Relaxed crystal structures

Ca4Zr3V8TcO32 (Fmm2), relaxed in r2SCAN:
{"group": "Fmm2", "cell": {"a": 13.871, "b": 13.942, "c": 12.471}, "sites": [["Ca", "8c", 0, 0.2447, 0], ["Ca", "8d", 0.249, 0, 0.2511], ["Zr", "4a", 0, 0, 0.3712], ["Zr", "8b", 0.25, 0.25, 0.1244], ["V", "4a", 0, 0, 0.137], ["V", "4a", 0, 0, 0.6124], ["V", "8b", 0.25, 0.25, 0.3752], ["V", "8c", 0, 0.2446, 0.7498], ["V", "8d", 0.2353, 0, 0.9999], ["Tc", "4a", 0, 0, 0.8393], ["O", "8c", 0, 0.0899, 0.5236], ["O", "8c", 0, 0.0964, 0.0611], ["O", "8c", 0, 0.144, 0.8335], ["O", "8c", 0, 0.1586, 0.332], ["O", "8d", 0.0891, 0, 0.2369], ["O", "8d", 0.0896, 0, 0.7097], ["O", "8d", 0.1351, 0, 0.9156], ["O", "8d", 0.1629, 0, 0.4247], ["O", "16e", 0.0989, 0.2422, 0.6683], ["O", "16e", 0.1607, 0.2467, 0.4694], ["O", "16e", 0.2392, 0.0981, 0.0833], ["O", "16e", 0.2483, 0.1606, 0.7821]]}

Ca4Zr3TiV8O32 (I-42m), no spin, relaxed in r2SCAN:
{"group": "I-42m", "cell": {"a": 9.858, "c": 12.235}, "sites": [["Ca", "8i", 0.2496, 0.2496, 0.3734], ["Zr", "2a", 0, 0, 0], ["Zr", "4d", 0, 0.5, 0.25], ["Ti", "2b", 0, 0, 0.5], ["V", "4c", 0, 0.5, 0], ["V", "4e", 0, 0, 0.2517], ["V", "8i", 0.2446, 0.2446, 0.6228], ["O", "8i", 0.0887, 0.0887, 0.3466], ["O", "8i", 0.0888, 0.0888, 0.845], ["O", "8i", 0.1437, 0.1437, 0.5418], ["O", "8i", 0.1556, 0.1556, 0.0417], ["O", "16j", 0.0892, 0.4103, 0.9054], ["O", "16j", 0.1487, 0.3449, 0.7063]]}

Ca4Zr3IrV8O32 (C2), relaxed in r2SCAN:
{"group": "C2", "cell": {"a": 15.713, "b": 9.832, "c": 9.837, "beta": 127.85}, "sites": [["Ca", "4c", 0.1272, 0, 0.881], ["Ca", "4c", 0.1309, 0.5034, 0.3882], ["Zr", "2a", 0, 0.2479, 0], ["Zr", "4c", 0.2499, 0.7444, 0.249], ["Ir", "2b", 0, 0.7314, 0.5], ["V", "2a", 0, 0.7427, 0], ["V", "2b", 0, 0.2463, 0.5], ["V", "4c", 0.1174, 0.9807, 0.3821], ["V", "4c", 0.1242, 0.5029, 0.8662], ["V", "4c", 0.2374, 0.2546, 0.234], ["O", "4c", 0.0221, 0.8847, 0.3821], ["O", "4c", 0.0322, 0.5939, 0.6787], ["O", "4c", 0.0444, 0.0836, 0.2099], ["O", "4c", 0.0472, 0.4028, 0.8924], ["O", "4c", 0.0924, 0.836, 0.0043], ["O", "4c", 0.094, 0.3345, 0.5022], ["O", "4c", 0.0947, 0.1592, 0.6853], ["O", "4c", 0.0959, 0.6533, 0.1832], ["O", "4c", 0.1428, 0.1525, 0.0643], ["O", "4c", 0.144, 0.3325, 0.2431], ["O", "4c", 0.1474, 0.6828, 0.576], ["O", "4c", 0.203, 0.0812, 0.5609], ["O", "4c", 0.2031, 0.8878, 0.3652], ["O", "4c", 0.2046, 0.6126, 0.0359], ["O", "4c", 0.2058, 0.4113, 0.8394], ["O", "4c", 0.2147, 0.8619, 0.8274]]}

Ca4Zr3V8MoO32 (I-42m), no spin, relaxed in r2SCAN:
{"group": "I-42m", "cell": {"a": 9.877, "c": 12.235}, "sites": [["Ca", "8i", 0.2503, 0.2503, 0.3743], ["Zr", "2a", 0, 0, 0], ["Zr", "4d", 0, 0.5, 0.25], ["Mo", "2b", 0, 0, 0.5], ["V", "4c", 0, 0.5, 0], ["V", "4e", 0, 0, 0.2565], ["V", "8i", 0.2499, 0.2499, 0.6238], ["O", "8i", 0.0861, 0.0861, 0.3579], ["O", "8i", 0.0888, 0.0888, 0.838], ["O", "8i", 0.1497, 0.1497, 0.5453], ["O", "8i", 0.151, 0.151, 0.0398], ["O", "16j", 0.0897, 0.4107, 0.9057], ["O", "16j", 0.1541, 0.3502, 0.708]]}

Ca4Zr3V8TcO32 (Fmm2), relaxed in HSEsol:
{"group": "Fmm2", "cell": {"a": 13.745, "b": 13.816, "c": 12.333}, "sites": [["Ca", "8c", 0, 0.2445, 0], ["Ca", "8d", 0.2489, 0, 0.2509], ["Zr", "4a", 0, 0, 0.3716], ["Zr", "8b", 0.25, 0.25, 0.1244], ["V", "4a", 0, 0, 0.1372], ["V", "4a", 0, 0, 0.6126], ["V", "8b", 0.25, 0.25, 0.3751], ["V", "8c", 0, 0.2447, 0.7498], ["V", "8d", 0.2349, 0, 0.9998], ["Tc", "4a", 0, 0, 0.839], ["O", "8c", 0, 0.0896, 0.5238], ["O", "8c", 0, 0.0962, 0.0615], ["O", "8c", 0, 0.144, 0.8329], ["O", "8c", 0, 0.1588, 0.3319], ["O", "8d", 0.0889, 0, 0.2373], ["O", "8d", 0.0894, 0, 0.7098], ["O", "8d", 0.1348, 0, 0.9159], ["O", "8d", 0.1636, 0, 0.425], ["O", "16e", 0.0986, 0.2424, 0.6685], ["O", "16e", 0.1609, 0.2465, 0.4694], ["O", "16e", 0.2389, 0.0979, 0.083], ["O", "16e", 0.2481, 0.1609, 0.7818]]}

Ca4RhZr3V8O32 (I-42m), relaxed in r2SCAN:
{"group": "I-42m", "cell": {"a": 9.909, "c": 12.315}, "sites": [["Ca", "8i", 0.2494, 0.2494, 0.3755], ["Rh", "2a", 0, 0, 0], ["Zr", "2b", 0, 0, 0.5], ["Zr", "4d", 0, 0.5, 0.25], ["V", "4c", 0, 0.5, 0], ["V", "4e", 0, 0, 0.2525], ["V", "8i", 0.2482, 0.2482, 0.1249], ["O", "8i", 0.0888, 0.0888, 0.3471], ["O", "8i", 0.0914, 0.0914, 0.838], ["O", "8i", 0.1508, 0.1508, 0.041], ["O", "8i", 0.153, 0.153, 0.5435], ["O", "16j", 0.0888, 0.4107, 0.4057], ["O", "16j", 0.1496, 0.3462, 0.2074]]}

Ca4Zr3V8WO32 (Cm), relaxed in r2SCAN:
{"group": "Cm", "cell": {"a": 12.351, "b": 13.903, "c": 9.265, "beta": 131.25}, "sites": [["Ca", "2a", 0, 0, 0], ["Ca", "2a", 0.4914, 0, 0.9872], ["Ca", "4b", 0.002, 0.2496, 0.4982], ["Zr", "2a", 0.8816, 0, 0.5073], ["Zr", "4b", 0.3757, 0.2502, 0.9999], ["V", "2a", 0.1193, 0, 0.4997], ["V", "2a", 0.2574, 0, 0.0219], ["V", "2a", 0.6317, 0, 0.5028], ["V", "2a", 0.7544, 0, 0.0044], ["V", "4b", 0.1256, 0.2507, 0.9998], ["V", "4b", 0.2527, 0.242, 0.4979], ["W", "2a", 0.4022, 0, 0.5216], ["O", "2a", 0.056, 0, 0.2814], ["O", "2a", 0.0785, 0, 0.8249], ["O", "2a", 0.2737, 0, 0.2246], ["O", "2a", 0.3077, 0, 0.6414], ["O", "2a", 0.5714, 0, 0.8065], ["O", "2a", 0.6271, 0, 0.3178], ["O", "2a", 0.7697, 0, 0.2027], ["O", "2a", 0.8143, 0, 0.6769], ["O", "4b", 0.0312, 0.1611, 0.9992], ["O", "4b", 0.0313, 0.3403, 0.0001], ["O", "4b", 0.0354, 0.0889, 0.5237], ["O", "4b", 0.0366, 0.4125, 0.5107], ["O", "4b", 0.0709, 0.2443, 0.304], ["O", "4b", 0.1284, 0.2495, 0.8192], ["O", "4b", 0.2676, 0.2431, 0.695], ["O", "4b", 0.3089, 0.2511, 0.1778], ["O", "4b", 0.3233, 0.3995, 0.9822], ["O", "4b", 0.3301, 0.3433, 0.4975], ["O", "4b", 0.3361, 0.0978, 0.01], ["O", "4b", 0.3358, 0.1418, 0.4947]]}

Ca4Zr3NbV8O32 (I-42m), relaxed in r2SCAN:
{"group": "I-42m", "cell": {"a": 9.886, "c": 12.256}, "sites": [["Ca", "8i", 0.2499, 0.2499, 0.1258], ["Zr", "2a", 0, 0, 0], ["Zr", "4d", 0, 0.5, 0.25], ["Nb", "2b", 0, 0, 0.5], ["V", "4c", 0, 0.5, 0], ["V", "4e", 0, 0, 0.2533], ["V", "8i", 0.2492, 0.2492, 0.3761], ["O", "8i", 0.0875, 0.0875, 0.6484], ["O", "8i", 0.0889, 0.0889, 0.1587], ["O", "8i", 0.1492, 0.1492, 0.4563], ["O", "8i", 0.1518, 0.1518, 0.9591], ["O", "16j", 0.0893, 0.4106, 0.5943], ["O", "16j", 0.1514, 0.3476, 0.7925]]}

Ca4Zr3TaV8O32 (I-42m), relaxed in r2SCAN:
{"group": "I-42m", "cell": {"a": 9.863, "c": 12.264}, "sites": [["Ca", "8i", 0.2499, 0.2499, 0.3732], ["Zr", "2a", 0, 0, 0], ["Zr", "4d", 0, 0.5, 0.25], ["Ta", "2b", 0, 0, 0.5], ["V", "4c", 0, 0.5, 0], ["V", "4e", 0, 0, 0.2521], ["V", "8i", 0.2469, 0.2469, 0.6231], ["O", "8i", 0.0874, 0.0874, 0.3509], ["O", "8i", 0.0888, 0.0888, 0.8429], ["O", "8i", 0.1444, 0.1444, 0.5422], ["O", "8i", 0.1537, 0.1537, 0.041], ["O", "16j", 0.0895, 0.4104, 0.4056], ["O", "16j", 0.1507, 0.3465, 0.7068]]}
